Relaxed structures: Fm-3m KI(110) on R-3c RhF3(10-14)

1 cell of KI(110) on 1 of RhF3(10-14), with [1-10] along [1-210]; the film is strained by +2.4% and −2.5% in the plane and +0.5% along its normal. The learned potential PET-MAD placed the film on the substrate, for up to three pairs of terminations. DFT then relaxed up to 6 Å on each side of the interface, with the rest of the substrate held and the rest of the film rigid, and the same atoms of each slab alone.

The interface (54 F, 8 I, 8 K and 18 Rh atoms), relaxed in r2SCAN+rVV10:
88
Lattice="4.8371 0 0 0 7.1814 0 0 0 56" pbc="T T F"
F 0.694 2.489 6.767
F 1.481 6.884 7.482
F 4.023 0.888 8.418
F 0.854 4.483 8.436
Rh 0.029 2.668 8.494
Rh 0.046 6.296 8.522
F 1.658 2.009 9.367
F 3.222 5.536 9.412
F 4.034 3.061 10.313
F 0.796 6.673 10.287
F 3.247 0.551 11.144
Rh 2.417 2.352 11.178
F 1.585 4.142 11.175
Rh 2.419 5.931 11.165
F 0.792 1.61 12.043
F 4.041 5.216 12.042
F 3.21 2.725 12.951
F 1.627 6.316 12.951
F 4.001 0.201 13.812
Rh 0 1.996 13.812
F 0.836 3.792 13.812
Rh 0 5.587 13.812
F 1.627 1.267 14.674
F 3.21 4.858 14.674
F 4.046 2.393 15.584
F 0.791 5.983 15.584
Rh 2.419 1.663 16.446
F 1.583 3.459 16.446
Rh 2.419 5.254 16.446
F 3.254 7.05 16.446
F 0.791 0.934 17.307
F 4.046 4.525 17.307
F 3.21 2.06 18.217
F 1.627 5.651 18.217
Rh 0 1.331 19.079
F 0.836 3.126 19.079
Rh 0 4.922 19.079
F 4.001 6.717 19.079
F 1.627 0.602 19.94
F 3.21 4.192 19.94
F 4.046 1.727 20.85
F 0.791 5.318 20.85
Rh 2.419 0.998 21.712
F 1.583 2.793 21.712
Rh 2.419 4.589 21.712
F 3.254 6.384 21.712
F 0.791 0.269 22.573
F 4.046 3.86 22.573
F 3.21 1.395 23.483
F 1.627 4.985 23.483
Rh 0 0.665 24.345
F 0.836 2.461 24.345
Rh 0 4.256 24.345
F 4.001 6.052 24.345
F 3.21 3.527 25.206
F 1.627 7.118 25.206
F 4.043 1.069 26.104
F 0.815 4.648 26.108
F 1.606 2.153 26.93
Rh 2.422 0.347 26.961
Rh 2.444 3.954 26.999
F 3.278 5.745 27.01
F 0.864 6.762 27.926
F 4.061 3.292 27.958
F 3.245 0.806 28.655
F 1.67 4.435 28.763
F 0.991 1.93 29.436
Rh 0.041 0.217 29.644
Rh 0.1 3.649 29.741
F 4.091 5.518 29.86
F 1.508 6.851 30.755
I 3.563 1.928 31.333
F 1.042 3.98 31.446
K 3.014 5.483 32.09
K 0.838 2.727 34.047
I 0.664 6.365 34.361
I 3.13 2.799 36.715
K 3.13 6.39 36.715
K 0.712 2.799 39.208
I 0.712 6.39 39.208
I 3.13 2.799 41.701
K 3.13 6.39 41.701
K 0.712 2.799 44.194
I 0.712 6.39 44.194
I 3.128 2.8 46.705
K 3.135 6.392 46.747
K 0.71 2.796 49.097
I 0.718 6.389 49.202

The strained slab of Fm-3m KI(110) alone (8 I and 8 K atoms), relaxed in r2SCAN+rVV10:
16
Lattice="4.8371 0 0 0 7.1814 0 0 0 30.72" pbc="T T F"
I 1.746 6.273 6.614
K 1.741 2.679 6.718
I 4.158 2.683 9.11
K 4.162 6.272 9.067
K 1.741 2.683 11.62
I 1.741 6.274 11.62
I 4.16 2.683 14.113
K 4.16 6.274 14.113
K 1.741 2.683 16.606
I 1.741 6.274 16.606
I 4.16 2.683 19.099
K 4.16 6.274 19.099
I 1.739 6.275 21.609
K 1.746 2.685 21.652
K 4.158 6.271 24.001
I 4.167 2.682 24.107

The interface (54 F, 8 I, 8 K and 18 Rh atoms), relaxed in r2SCAN+rVV10:
88
Lattice="4.8371 0 0 0 7.1814 0 0 0 56" pbc="T T F"
F 0.785 2.162 6.797
F 4.013 5.749 6.806
F 3.984 0.779 8.395
Rh 0.007 2.562 8.44
F 0.839 4.372 8.393
Rh 4.819 6.154 8.437
F 1.643 1.957 9.335
F 3.193 5.538 9.339
F 3.989 3.077 10.219
F 0.849 6.67 10.213
F 3.252 0.557 11.122
Rh 2.408 2.35 11.132
F 1.583 4.148 11.119
Rh 2.428 5.941 11.131
F 0.787 1.609 11.997
F 4.048 5.204 11.998
F 3.21 2.725 12.902
F 1.627 6.316 12.902
F 4.001 0.201 13.763
Rh 0 1.996 13.763
F 0.836 3.792 13.763
Rh 0 5.587 13.763
F 1.627 1.267 14.625
F 3.21 4.858 14.625
F 4.046 2.393 15.535
F 0.791 5.983 15.535
Rh 2.419 1.663 16.396
F 1.583 3.459 16.396
Rh 2.419 5.254 16.396
F 3.254 7.05 16.396
F 0.791 0.934 17.258
F 4.046 4.525 17.258
F 3.21 2.06 18.168
F 1.627 5.651 18.168
Rh 0 1.331 19.03
F 0.836 3.126 19.03
Rh 0 4.922 19.03
F 4.001 6.717 19.03
F 1.627 0.602 19.891
F 3.21 4.192 19.891
F 4.046 1.727 20.801
F 0.791 5.318 20.801
Rh 2.419 0.998 21.663
F 1.583 2.793 21.663
Rh 2.419 4.589 21.663
F 3.254 6.384 21.663
F 0.791 0.269 22.524
F 4.046 3.86 22.524
F 3.21 1.395 23.434
F 1.627 4.985 23.434
Rh 0 0.665 24.296
F 0.836 2.461 24.296
Rh 0 4.256 24.296
F 4.001 6.052 24.296
F 3.21 3.527 25.157
F 1.627 7.118 25.157
F 4.023 1.057 26.059
F 0.794 4.659 26.055
Rh 2.416 3.936 26.912
F 3.233 5.742 26.881
Rh 2.395 0.361 26.95
F 1.56 2.153 26.962
F 3.974 3.17 27.878
F 0.778 6.881 27.909
F 1.593 4.394 28.606
F 3.17 0.841 28.714
F 3.849 5.516 29.387
Rh 4.799 3.804 29.597
Rh 4.739 0.054 29.693
F 0.749 1.923 29.813
F 3.334 3.256 30.709
I 1.277 5.513 31.285
F 3.798 0.382 31.397
K 1.829 1.885 32.043
K 4.007 6.292 34.006
I 4.183 2.747 34.322
K 1.718 2.76 36.676
I 1.718 6.351 36.676
I 4.136 2.76 39.17
K 4.136 6.351 39.17
K 1.718 2.76 41.663
I 1.718 6.351 41.663
I 4.136 2.76 44.156
K 4.136 6.351 44.156
K 1.723 2.762 46.709
I 1.716 6.351 46.666
K 4.134 6.348 49.058
I 4.143 2.759 49.163

The interface (54 F, 8 I, 8 K and 18 Rh atoms), relaxed in r2SCAN+rVV10:
88
Lattice="4.8371 0 0 0 7.1814 0 0 0 56" pbc="T T F"
F 3.458 3.339 6.801
F 1.373 6.931 6.802
F 3.995 0.888 7.801
F 0.84 4.48 7.809
Rh 4.827 2.695 7.908
Rh 0.005 6.284 7.907
F 1.623 1.928 8.817
F 3.208 5.518 8.816
F 4.05 3.053 9.671
F 0.783 6.637 9.672
F 3.25 0.527 10.549
Rh 2.425 2.324 10.561
F 1.585 4.117 10.55
Rh 2.41 5.914 10.56
F 0.801 1.615 11.441
F 4.035 5.208 11.441
F 3.21 2.725 12.348
F 1.627 6.316 12.348
F 4.001 0.201 13.21
Rh 0 1.996 13.21
F 0.836 3.792 13.21
Rh 0 5.587 13.21
F 1.627 1.267 14.072
F 3.21 4.858 14.072
F 4.046 2.393 14.981
F 0.791 5.983 14.981
Rh 2.419 1.663 15.843
F 1.583 3.459 15.843
Rh 2.419 5.254 15.843
F 3.254 7.05 15.843
F 0.791 0.934 16.705
F 4.046 4.525 16.705
F 3.21 2.06 17.614
F 1.627 5.651 17.614
Rh 0 1.331 18.476
F 0.836 3.126 18.476
Rh 0 4.922 18.476
F 4.001 6.717 18.476
F 1.627 0.602 19.338
F 3.21 4.192 19.338
F 4.046 1.727 20.248
F 0.791 5.318 20.248
Rh 2.419 0.998 21.109
F 1.583 2.793 21.109
Rh 2.419 4.589 21.109
F 3.254 6.384 21.109
F 0.791 0.269 21.971
F 4.046 3.86 21.971
F 3.21 1.395 22.881
F 1.627 4.985 22.881
Rh 0 0.665 23.742
F 0.836 2.461 23.742
Rh 0 4.256 23.742
F 4.001 6.052 23.742
F 3.21 3.527 24.604
F 1.627 7.118 24.604
F 4.038 1.056 25.508
F 0.802 4.645 25.511
Rh 2.414 0.338 26.365
F 1.585 2.13 26.394
Rh 2.429 3.923 26.398
F 3.255 5.724 26.384
F 0.778 6.792 27.177
F 4.044 3.2 27.281
F 3.197 0.72 28.111
F 1.636 4.356 28.157
Rh 0.023 7.159 28.922
F 0.869 1.783 29.106
Rh 0.032 3.592 29.113
F 4.01 5.376 29.054
F 1.583 6.564 29.849
F 3.407 2.717 30.024
K 2.132 1.118 31.5
I 0.909 4.178 31.544
I 4.025 0.608 34.209
K 3.672 4.232 34.178
K 1.435 0.626 36.708
I 1.435 4.216 36.708
I 3.853 0.626 39.201
K 3.853 4.216 39.201
K 1.435 0.626 41.694
I 1.435 4.216 41.694
I 3.853 0.626 44.187
K 3.853 4.216 44.187
K 1.44 0.628 46.74
I 1.432 4.217 46.698
K 3.851 4.214 49.09
I 3.86 0.625 49.195
